Relaxed structures: Fm-3m Al(111) on P63/mmc Ti3Al(0001)

13 cells of Al(111) on 3 of Ti3Al(0001), with [13-4] along [1-100]; the film is strained by −2.0% and −2.0% in the plane and +1.7% along its normal. The learned potential PET-MAD placed the film on the substrate, for up to three pairs of terminations. DFT then relaxed up to 6 Å on each side of the interface, with the rest of the substrate held and the rest of the film rigid, and the same atoms of each slab alone.

The interface (Al93Ti45), relaxed in r2SCAN+rVV10:
138
Lattice="0 9.9428 0 -8.6107 -4.9714 0 0 0 38.4" pbc="T T F"
Al -2.874 -1.66 7.576
Al -5.745 3.312 7.576
Al -0.004 3.312 7.576
Ti -5.744 -1.764 7.68
Ti -7.267 0.877 7.676
Ti -4.223 0.874 7.683
Ti -1.526 0.877 7.676
Ti -2.873 3.208 7.68
Ti -7.094 5.845 7.683
Ti -4.396 5.848 7.676
Ti -1.353 5.845 7.683
Ti -0.003 8.179 7.68
Ti -8.609 -3.287 9.905
Ti -7.195 -0.84 9.904
Ti -4.283 -0.839 9.907
Ti -1.455 -0.84 9.904
Ti -5.739 1.684 9.905
Ti -7.153 4.133 9.907
Ti -4.325 4.131 9.904
Ti -1.413 4.133 9.907
Ti -2.869 6.656 9.905
Al -5.74 -3.313 9.962
Al -2.869 1.658 9.962
Al 0.001 6.629 9.962
Ti -7.146 -4.126 12.247
Ti -5.74 -1.692 12.247
Al -2.87 -1.657 12.247
Ti -7.205 0.846 12.247
Ti -4.276 0.846 12.247
Ti -1.465 0.846 12.247
Al -5.74 3.314 12.247
Ti -2.87 3.28 12.247
Al 0 3.314 12.247
Ti -4.335 5.817 12.247
Ti -1.405 5.817 12.247
Ti 0 8.251 12.247
Ti -4.313 -0.839 14.544
Ti -1.428 -0.821 14.533
Al -2.888 1.647 14.549
Al -8.601 1.667 14.544
Ti -5.756 1.678 14.544
Ti -7.136 4.118 14.533
Ti -4.324 4.115 14.547
Al -5.721 6.604 14.547
Ti -2.852 6.646 14.529
Ti -8.603 -3.305 14.596
Ti -7.189 -0.853 14.59
Ti -1.406 4.133 14.597
Al -2.863 -1.576 16.652
Al -5.738 3.287 16.796
Ti -2.861 3.299 16.849
Al -0.004 3.264 16.829
Ti -5.749 -1.862 16.889
Ti -7.242 0.79 16.891
Ti -4.462 0.831 16.889
Ti -1.55 0.91 16.878
Ti -8.584 3.406 16.878
Ti -7.091 5.72 16.874
Ti -4.126 5.769 16.861
Ti -1.333 5.892 16.879
Al -2.961 7.769 19.127
Al -7.618 -2.964 19.186
Al -8.257 -0.405 19.17
Al -0.833 -0.174 19.214
Al -3.346 0.674 19.23
Al -6.14 1.536 19.203
Al -1.561 2.602 19.16
Al -4.277 3.354 19.151
Al -6.914 4.135 19.156
Al -2.431 5.163 19.201
Al -5.156 6.202 19.215
Al -0.253 7.067 19.187
Al -5.511 -0.987 19.34
Al -4.464 -2.378 21.548
Al -7.118 -1.585 21.543
Al -2.46 -0.505 21.504
Al -7.778 1.072 21.529
Al -0.478 1.44 21.514
Al -3.119 2.206 21.525
Al -5.782 2.993 21.491
Al -8.424 3.732 21.529
Al -1.159 4.131 21.509
Al -3.814 4.886 21.53
Al -6.464 5.663 21.538
Al -1.815 6.788 21.51
Al -5.112 0.334 21.582
Al -5.989 -2.768 23.86
Al -4.002 -0.856 23.86
Al -6.651 -0.091 23.86
Al -2.014 1.056 23.86
Al -4.664 1.821 23.86
Al -7.313 2.586 23.86
Al -0.027 2.968 23.86
Al -2.677 3.733 23.86
Al -5.326 4.498 23.86
Al -7.976 5.263 23.86
Al -0.69 5.645 23.86
Al -3.339 6.41 23.86
Al -1.352 8.322 23.86
Al -7.534 -3.15 26.195
Al -5.547 -1.238 26.195
Al -8.197 -0.473 26.195
Al -0.91 -0.091 26.195
Al -3.56 0.674 26.195
Al -6.209 1.439 26.195
Al -1.573 2.586 26.195
Al -4.222 3.351 26.195
Al -6.872 4.116 26.195
Al -2.235 5.263 26.195
Al -4.885 6.027 26.195
Al -0.248 7.175 26.195
Al -2.898 7.94 26.195
Al -4.441 -2.389 28.523
Al -7.091 -1.624 28.523
Al -2.454 -0.477 28.523
Al -5.104 0.288 28.523
Al -7.753 1.053 28.523
Al -0.467 1.435 28.523
Al -3.117 2.2 28.523
Al -5.766 2.965 28.523
Al -8.416 3.729 28.523
Al -1.13 4.112 28.523
Al -3.779 4.877 28.523
Al -6.428 5.642 28.523
Al -1.792 6.789 28.523
Al -5.991 -2.773 30.876
Al -4.004 -0.861 30.876
Al -6.654 -0.096 30.876
Al -2.017 1.052 30.876
Al -4.667 1.816 30.876
Al -7.316 2.581 30.876
Al -0.03 2.964 30.876
Al -2.68 3.728 30.876
Al -5.329 4.493 30.876
Al -7.979 5.258 30.876
Al -0.693 5.641 30.876
Al -3.342 6.405 30.876
Al -1.355 8.317 30.876

The strained slab of Fm-3m Al(111) alone (Al78), relaxed in r2SCAN+rVV10:
78
Lattice="0 9.9428 0 -8.6107 -4.9714 0 0 0 25.6" pbc="T T F"
Al -7.58 -3.145 6.956
Al -5.593 -1.233 6.956
Al -8.242 -0.468 6.956
Al -0.956 -0.086 6.956
Al -3.606 0.679 6.956
Al -6.255 1.444 6.956
Al -1.619 2.591 6.956
Al -4.268 3.356 6.956
Al -6.918 4.121 6.956
Al -2.281 5.268 6.956
Al -4.931 6.033 6.956
Al -0.294 7.18 6.956
Al -2.943 7.945 6.956
Al -4.471 -2.383 9.319
Al -7.12 -1.618 9.319
Al -2.483 -0.471 9.319
Al -5.133 0.294 9.319
Al -7.782 1.059 9.319
Al -0.496 1.441 9.319
Al -3.146 2.206 9.319
Al -5.795 2.971 9.319
Al -8.445 3.736 9.319
Al -1.159 4.118 9.319
Al -3.808 4.883 9.319
Al -6.458 5.648 9.319
Al -1.821 6.795 9.319
Al -6.005 -2.764 11.631
Al -4.018 -0.852 11.631
Al -6.667 -0.088 11.631
Al -2.031 1.06 11.631
Al -4.68 1.825 11.631
Al -7.33 2.589 11.631
Al -0.044 2.972 11.631
Al -2.693 3.737 11.631
Al -5.343 4.502 11.631
Al -7.992 5.266 11.631
Al -0.706 5.649 11.631
Al -3.356 6.414 11.631
Al -1.369 8.326 11.631
Al -7.551 -3.147 13.967
Al -5.564 -1.235 13.967
Al -8.213 -0.47 13.967
Al -0.927 -0.087 13.967
Al -3.576 0.677 13.967
Al -6.226 1.442 13.967
Al -1.589 2.589 13.967
Al -4.239 3.354 13.967
Al -6.888 4.119 13.967
Al -2.252 5.266 13.967
Al -4.901 6.031 13.967
Al -0.265 7.178 13.967
Al -2.914 7.943 13.967
Al -4.458 -2.385 16.295
Al -7.107 -1.621 16.295
Al -2.471 -0.474 16.295
Al -5.12 0.291 16.295
Al -7.77 1.056 16.295
Al -0.484 1.439 16.295
Al -3.133 2.203 16.295
Al -5.783 2.968 16.295
Al -8.432 3.733 16.295
Al -1.146 4.116 16.295
Al -3.796 4.88 16.295
Al -6.445 5.645 16.295
Al -1.808 6.792 16.295
Al -6.008 -2.769 18.648
Al -4.021 -0.857 18.648
Al -6.67 -0.092 18.648
Al -2.034 1.055 18.648
Al -4.683 1.82 18.648
Al -7.332 2.585 18.648
Al -0.047 2.967 18.648
Al -2.696 3.732 18.648
Al -5.345 4.497 18.648
Al -7.995 5.262 18.648
Al -0.709 5.644 18.648
Al -3.358 6.409 18.648
Al -1.371 8.321 18.648
